Relaxed structures: Fm-3m LiCl(100) on Pbca HfO2(001)

4 cells of LiCl(100) on 1 of HfO2(001), with [001] along [100]; the film is strained by −0.9% and −1.9% in the plane and +1.2% along its normal. The learned potential PET-MAD placed the film on the substrate, for up to three pairs of terminations. DFT then relaxed up to 6 Å on each side of the interface, with the rest of the substrate held and the rest of the film rigid, and the same atoms of each slab alone.

The interface (32 Cl, 28 Hf, 32 Li and 56 O atoms), relaxed in r2SCAN+rVV10:
148
Lattice="5.037 0 0 0 9.9676 0 0 0 51.2" pbc="T T F"
O 2.62 4.955 6.875
O 4.933 9.943 6.877
O 0.306 2.807 7.139
O 2.214 7.791 7.138
Hf 3.788 3.776 7.902
Hf 3.769 8.76 7.904
Hf 0.967 1.214 8.077
Hf 1.555 6.196 8.077
O 2.897 2.089 8.485
O 4.663 7.073 8.484
O 0.092 4.8 9.201
O 2.43 9.782 9.203
O 2.598 4.78 9.38
O 4.961 9.766 9.381
O 0.425 2.192 9.839
O 2.095 7.175 9.838
Hf 3.688 1.139 10.354
Hf 3.872 6.123 10.351
Hf 1.298 3.841 10.736
Hf 1.223 8.825 10.736
O 3.108 2.874 11.232
O 4.449 7.86 11.231
O 2.475 0.21 11.782
O 0.046 5.194 11.781
O 4.986 0.265 11.952
O 2.572 5.249 11.951
O 0.662 2.902 12.532
O 1.856 7.885 12.532
Hf 3.807 3.836 12.994
Hf 3.749 8.819 12.994
Hf 1.288 1.148 13.36
Hf 1.23 6.132 13.36
O 3.181 2.082 13.822
O 4.375 7.066 13.822
O 2.506 4.749 14.419
O 0.012 9.733 14.419
O 5.025 4.749 14.541
O 2.531 9.733 14.541
O 0.662 2.082 15.139
O 1.856 7.066 15.139
Hf 3.807 1.148 15.601
Hf 3.749 6.132 15.601
Hf 1.288 3.836 15.967
Hf 1.23 8.819 15.967
O 3.181 2.902 16.429
O 4.375 7.885 16.429
O 2.506 0.234 17.026
O 0.012 5.218 17.026
O 5.025 0.234 17.148
O 2.531 5.218 17.148
O 0.662 2.902 17.746
O 1.856 7.885 17.746
Hf 3.807 3.836 18.208
Hf 3.749 8.819 18.208
Hf 1.288 1.148 18.573
Hf 1.23 6.132 18.573
O 3.181 2.082 19.036
O 4.375 7.066 19.036
O 2.472 4.719 19.62
O 0.046 9.703 19.62
O 4.995 4.768 19.793
O 2.561 9.752 19.793
O 0.612 2.104 20.327
O 1.907 7.088 20.327
Hf 3.83 1.141 20.827
Hf 3.725 6.124 20.827
Hf 1.193 3.836 21.214
Hf 1.325 8.82 21.213
O 2.998 2.814 21.72
O 4.556 7.797 21.72
O 0.071 0.235 22.213
O 2.447 5.219 22.214
O 2.612 0.156 22.347
O 4.943 5.139 22.347
O 0.458 2.841 23.009
O 2.06 7.826 23.009
Hf 3.546 3.775 23.468
Hf 4.008 8.759 23.467
Hf 1.355 1.195 23.687
Hf 1.163 6.179 23.686
O 3.14 1.99 24.283
O 4.415 6.974 24.284
O 2.009 4.628 24.548
O 0.507 9.612 24.548
Li 3.623 1.792 26.131
Li 3.932 6.777 26.132
Cl 4.181 4.329 26.239
Cl 3.373 9.312 26.242
Li 1.576 4.302 26.337
Li 0.94 9.286 26.337
Cl 1.099 1.857 26.378
Cl 1.417 6.841 26.378
Li 1.222 1.811 28.928
Cl 3.736 1.815 28.883
Cl 1.336 4.309 28.914
Li 3.863 4.304 28.911
Li 1.292 6.795 28.927
Cl 3.814 6.798 28.883
Cl 1.177 9.293 28.914
Li 3.687 9.288 28.91
Cl 1.257 1.815 31.464
Li 3.775 1.815 31.464
Li 1.257 4.307 31.464
Cl 3.775 4.307 31.464
Cl 1.257 6.799 31.464
Li 3.775 6.799 31.464
Li 1.257 9.291 31.464
Cl 3.775 9.291 31.464
Li 1.257 1.815 34.036
Cl 3.775 1.815 34.036
Cl 1.257 4.307 34.036
Li 3.775 4.307 34.036
Li 1.257 6.799 34.036
Cl 3.775 6.799 34.036
Cl 1.257 9.291 34.036
Li 3.775 9.291 34.036
Cl 1.257 1.815 36.607
Li 3.775 1.815 36.607
Li 1.257 4.307 36.607
Cl 3.775 4.307 36.607
Cl 1.257 6.799 36.607
Li 3.775 6.799 36.607
Li 1.257 9.291 36.607
Cl 3.775 9.291 36.607
Li 1.257 1.815 39.179
Cl 3.775 1.815 39.179
Cl 1.257 4.307 39.179
Li 3.775 4.307 39.179
Li 1.257 6.799 39.179
Cl 3.775 6.799 39.179
Cl 1.257 9.291 39.179
Li 3.775 9.291 39.179
Cl 1.257 1.814 41.722
Cl 3.775 4.306 41.722
Cl 1.257 6.798 41.722
Cl 3.775 9.29 41.722
Li 3.784 1.819 41.788
Li 1.265 4.311 41.788
Li 3.784 6.803 41.788
Li 1.265 9.295 41.788
Li 1.26 1.818 44.167
Li 3.778 4.31 44.167
Li 1.26 6.802 44.167
Li 3.778 9.293 44.167
Cl 3.778 1.814 44.347
Cl 1.26 4.306 44.347
Cl 3.778 6.798 44.347
Cl 1.26 9.29 44.347

The strained slab of Fm-3m LiCl(100) alone (32 Cl and 32 Li atoms), relaxed in r2SCAN+rVV10:
64
Lattice="5.037 0 0 0 9.9676 0 0 0 32" pbc="T T F"
Cl 1.257 1.811 6.975
Cl 3.777 4.303 6.975
Cl 1.259 6.796 6.974
Cl 3.775 9.287 6.975
Li 3.777 1.818 7.164
Li 1.248 4.31 7.167
Li 3.773 6.807 7.166
Li 1.254 9.295 7.167
Li 1.255 1.815 9.521
Li 3.775 4.306 9.515
Li 1.256 6.797 9.517
Li 3.772 9.29 9.526
Cl 3.775 1.813 9.6
Cl 1.258 4.305 9.6
Cl 3.775 6.795 9.6
Cl 1.258 9.288 9.601
Cl 1.257 1.813 12.143
Li 3.775 1.813 12.143
Li 1.257 4.305 12.143
Cl 3.775 4.305 12.143
Cl 1.257 6.797 12.143
Li 3.775 6.797 12.143
Li 1.257 9.289 12.143
Cl 3.775 9.289 12.143
Li 1.257 1.813 14.714
Cl 3.775 1.813 14.714
Cl 1.257 4.305 14.714
Li 3.775 4.305 14.714
Li 1.257 6.797 14.714
Cl 3.775 6.797 14.714
Cl 1.257 9.289 14.714
Li 3.775 9.289 14.714
Cl 1.257 1.813 17.286
Li 3.775 1.813 17.286
Li 1.257 4.305 17.286
Cl 3.775 4.305 17.286
Cl 1.257 6.797 17.286
Li 3.775 6.797 17.286
Li 1.257 9.289 17.286
Cl 3.775 9.289 17.286
Li 1.257 1.813 19.858
Cl 3.775 1.813 19.858
Cl 1.257 4.305 19.858
Li 3.775 4.305 19.858
Li 1.257 6.797 19.858
Cl 3.775 6.797 19.858
Cl 1.257 9.289 19.858
Li 3.775 9.289 19.858
Cl 1.257 1.812 22.4
Cl 3.775 4.303 22.4
Cl 1.257 6.795 22.4
Cl 3.775 9.287 22.4
Li 3.784 1.817 22.467
Li 1.265 4.309 22.467
Li 3.784 6.801 22.467
Li 1.265 9.293 22.467
Li 1.26 1.816 24.846
Li 3.778 4.307 24.846
Li 1.26 6.799 24.846
Li 3.778 9.291 24.846
Cl 3.778 1.812 25.026
Cl 1.26 4.304 25.026
Cl 3.778 6.796 25.026
Cl 1.26 9.288 25.026
